Relaxed structures from a DFT study of CO2 adsorbed on Al/Ni-terminated NiAl(110)

They can include metastable forms and reference structures, such as a clean host or a free molecule. Learned potentials proposed many of the starting structures, and made any amorphous part.

A slab (Al32CNi32O2), relaxed in rev-vdW-DF2 with the first 32 atoms held:
67
Lattice="9.9787 0 0 -3.3262 9.408 0 0 0 22.5" pbc="T T F"
Ni 0 0 6
Al 2.495 0 6
Ni 4.989 0 6
Al 7.484 0 6
Al -0.832 2.352 6
Ni 1.663 2.352 6
Al 4.158 2.352 6
Ni 6.652 2.352 6
Ni -1.663 4.704 6
Al 0.832 4.704 6
Ni 3.326 4.704 6
Al 5.821 4.704 6
Al -2.495 7.056 6
Ni 0 7.056 6
Al 2.495 7.056 6
Ni 4.989 7.056 6
Al 0.832 1.176 8.037
Ni 3.326 1.176 8.037
Al 5.821 1.176 8.037
Ni 8.316 1.176 8.037
Ni 0 3.528 8.037
Al 2.495 3.528 8.037
Ni 4.989 3.528 8.037
Al 7.484 3.528 8.037
Al -0.832 5.88 8.037
Ni 1.663 5.88 8.037
Al 4.158 5.88 8.037
Ni 6.653 5.88 8.037
Ni -1.663 8.232 8.037
Al 0.832 8.232 8.037
Ni 3.326 8.232 8.037
Al 5.821 8.232 8.037
Ni -0.007 0.021 10.019
Al 2.495 0 10.041
Ni 1.643 2.348 10.02
Al 4.138 2.324 10.018
Al 9.14 2.355 10.046
Al 0.829 4.703 10.038
Al -2.471 7.089 10.01
Ni 0.022 7.057 10.019
Al 2.5 7.051 10.046
Ni 1.667 9.388 10.02
Al 4.158 9.406 10.038
Ni 6.652 2.372 10.075
Ni 3.345 4.71 10.075
Al 5.824 4.708 10.098
Ni 8.292 4.687 10.095
Ni 4.981 7.028 10.095
Ni 6.769 6.045 11.902
Ni 3.306 1.147 11.965
Ni 8.309 1.175 11.958
Ni 4.933 3.448 11.97
Ni 0.002 3.527 11.963
Ni 1.664 5.874 11.958
Ni 3.324 8.234 11.963
Ni -1.639 8.267 11.972
Al 5.808 1.142 12.133
Al 2.467 3.505 12.133
Al -0.785 5.902 12.148
Al 5.826 8.283 12.148
Al 0.822 1.183 12.172
Al 0.841 8.225 12.172
Al 7.549 3.474 12.335
Al 4.086 5.924 12.335
C 5.622 4.423 13.451
O 6.791 4.121 13.947
O 4.947 5.424 13.947

A slab (Al32CNi32O2), relaxed in rev-vdW-DF2 with the first 32 atoms held:
67
Lattice="9.9787 0 0 -3.3262 9.408 0 0 0 22.5" pbc="T T F"
Ni 0 0 6
Al 2.495 0 6
Ni 4.989 0 6
Al 7.484 0 6
Al -0.832 2.352 6
Ni 1.663 2.352 6
Al 4.158 2.352 6
Ni 6.652 2.352 6
Ni -1.663 4.704 6
Al 0.832 4.704 6
Ni 3.326 4.704 6
Al 5.821 4.704 6
Al -2.495 7.056 6
Ni 0 7.056 6
Al 2.495 7.056 6
Ni 4.989 7.056 6
Al 0.832 1.176 8.037
Ni 3.326 1.176 8.037
Al 5.821 1.176 8.037
Ni 8.316 1.176 8.037
Ni 0 3.528 8.037
Al 2.495 3.528 8.037
Ni 4.989 3.528 8.037
Al 7.484 3.528 8.037
Al -0.832 5.88 8.037
Ni 1.663 5.88 8.037
Al 4.158 5.88 8.037
Ni 6.653 5.88 8.037
Ni -1.663 8.232 8.037
Al 0.832 8.232 8.037
Ni 3.326 8.232 8.037
Al 5.821 8.232 8.037
Ni 1.68 2.337 10.047
Al -0.83 2.357 10.04
Ni -1.656 4.702 10.025
Al 0.833 4.702 10.049
Ni 3.326 4.712 10.019
Al 5.83 4.715 10.037
Ni -0.013 7.049 10.02
Al 2.485 7.056 10.037
Ni 4.984 7.055 10.024
Al 7.475 7.052 10.047
Ni 6.651 9.404 10.024
Ni 5.002 0.026 10.084
Al 7.488 -0.001 10.054
Ni 6.633 2.344 10.079
Al 4.16 2.352 10.084
Al -0.831 9.401 10.062
Ni 5.014 3.611 11.944
Ni 3.311 8.21 11.943
Ni 8.336 1.192 11.957
Ni 0.001 3.531 11.968
Ni 1.653 5.889 11.97
Ni 6.646 5.887 11.977
Ni -1.702 8.203 11.967
Ni 3.266 1.225 12.058
Al 2.487 3.567 12.146
Al 0.801 8.218 12.111
Al 0.803 1.171 12.152
Al 7.503 3.547 12.162
Al -0.838 5.877 12.169
Al 4.149 5.897 12.172
Al 5.798 8.237 12.168
Al 5.896 1.164 12.3
C 3.922 1.282 13.919
O 5.239 1.268 14.014
O 3.122 1.34 14.823

A slab (Al32CNi32O2), relaxed in rev-vdW-DF2 with the first 32 atoms held:
67
Lattice="9.9787 0 0 -3.3262 9.408 0 0 0 22.5" pbc="T T F"
Ni 0 0 6
Al 2.495 0 6
Ni 4.989 0 6
Al 7.484 0 6
Al -0.832 2.352 6
Ni 1.663 2.352 6
Al 4.158 2.352 6
Ni 6.652 2.352 6
Ni -1.663 4.704 6
Al 0.832 4.704 6
Ni 3.326 4.704 6
Al 5.821 4.704 6
Al -2.495 7.056 6
Ni 0 7.056 6
Al 2.495 7.056 6
Ni 4.989 7.056 6
Al 0.832 1.176 8.037
Ni 3.326 1.176 8.037
Al 5.821 1.176 8.037
Ni 8.316 1.176 8.037
Ni 0 3.528 8.037
Al 2.495 3.528 8.037
Ni 4.989 3.528 8.037
Al 7.484 3.528 8.037
Al -0.832 5.88 8.037
Ni 1.663 5.88 8.037
Al 4.158 5.88 8.037
Ni 6.653 5.88 8.037
Ni -1.663 8.232 8.037
Al 0.832 8.232 8.037
Ni 3.326 8.232 8.037
Al 5.821 8.232 8.037
Ni 0 0 10.029
Ni 4.989 0 10.029
Ni 1.663 2.352 10.029
Ni 6.652 2.352 10.028
Ni -1.663 4.704 10.028
Ni 3.326 4.704 10.028
Ni 0 7.056 10.029
Ni 4.99 7.056 10.028
Al 2.495 0 10.06
Al 7.484 0 10.058
Al -0.831 2.352 10.059
Al 4.157 2.351 10.058
Al 0.832 4.704 10.058
Al 5.821 4.704 10.056
Al -2.494 7.057 10.057
Al 2.494 7.056 10.059
Ni 3.327 1.178 11.983
Ni 8.316 1.176 11.981
Ni 0.001 3.528 11.981
Ni 4.99 3.529 11.977
Ni 1.662 5.88 11.981
Ni 6.652 5.879 11.976
Ni -1.664 8.23 11.983
Ni 3.326 8.233 11.981
Al 0.832 1.176 12.161
Al 5.821 1.178 12.162
Al 2.496 3.529 12.162
Al 7.485 3.527 12.162
Al -0.833 5.879 12.162
Al 4.157 5.881 12.162
Al 0.831 8.232 12.161
Al 5.82 8.231 12.162
O 6.78 4.048 15.493
C 5.833 4.735 15.487
O 4.886 5.421 15.489

A slab (Al32CNi32O2), relaxed in rev-vdW-DF2 with the first 32 atoms held:
67
Lattice="9.9787 0 0 -3.3262 9.408 0 0 0 22.5" pbc="T T F"
Ni 0 0 6
Al 2.495 0 6
Ni 4.989 0 6
Al 7.484 0 6
Al -0.832 2.352 6
Ni 1.663 2.352 6
Al 4.158 2.352 6
Ni 6.652 2.352 6
Ni -1.663 4.704 6
Al 0.832 4.704 6
Ni 3.326 4.704 6
Al 5.821 4.704 6
Al -2.495 7.056 6
Ni 0 7.056 6
Al 2.495 7.056 6
Ni 4.989 7.056 6
Al 0.832 1.176 8.037
Ni 3.326 1.176 8.037
Al 5.821 1.176 8.037
Ni 8.316 1.176 8.037
Ni 0 3.528 8.037
Al 2.495 3.528 8.037
Ni 4.989 3.528 8.037
Al 7.484 3.528 8.037
Al -0.832 5.88 8.037
Ni 1.663 5.88 8.037
Al 4.158 5.88 8.037
Ni 6.653 5.88 8.037
Ni -1.663 8.232 8.037
Al 0.832 8.232 8.037
Ni 3.326 8.232 8.037
Al 5.821 8.232 8.037
Al 7.485 0.013 10.033
Ni 9.973 0.004 10.016
Al 9.135 2.347 10.033
Ni -1.653 4.708 10.022
Al 0.837 4.693 10.05
Al -2.477 7.071 10.022
Ni 0.004 7.053 10.018
Al 2.507 7.054 10.05
Al -0.84 9.386 10.021
Ni 1.662 9.397 10.022
Ni 1.667 2.335 10.059
Al 4.141 2.346 10.075
Ni 6.621 2.374 10.051
Al 5.821 4.722 10.075
Ni 5.007 7.058 10.059
Ni 3.333 4.699 10.155
Ni 3.279 1.053 11.93
Ni 1.661 5.882 11.93
Ni 6.752 5.965 11.93
Ni 8.309 1.181 11.963
Ni -0.04 3.494 11.954
Ni 5.055 3.483 12.015
Ni -1.645 8.219 11.969
Ni 3.345 8.281 11.954
Al 5.814 1.16 12.149
Al 7.497 3.54 12.149
Al 0.803 1.138 12.164
Al -0.794 5.869 12.173
Al 0.854 8.2 12.173
Al 5.847 8.272 12.164
Al 2.382 3.438 12.254
Al 4.205 6.017 12.254
C 4.177 4.103 13.582
O 3.109 3.487 13.997
O 4.401 5.316 13.996
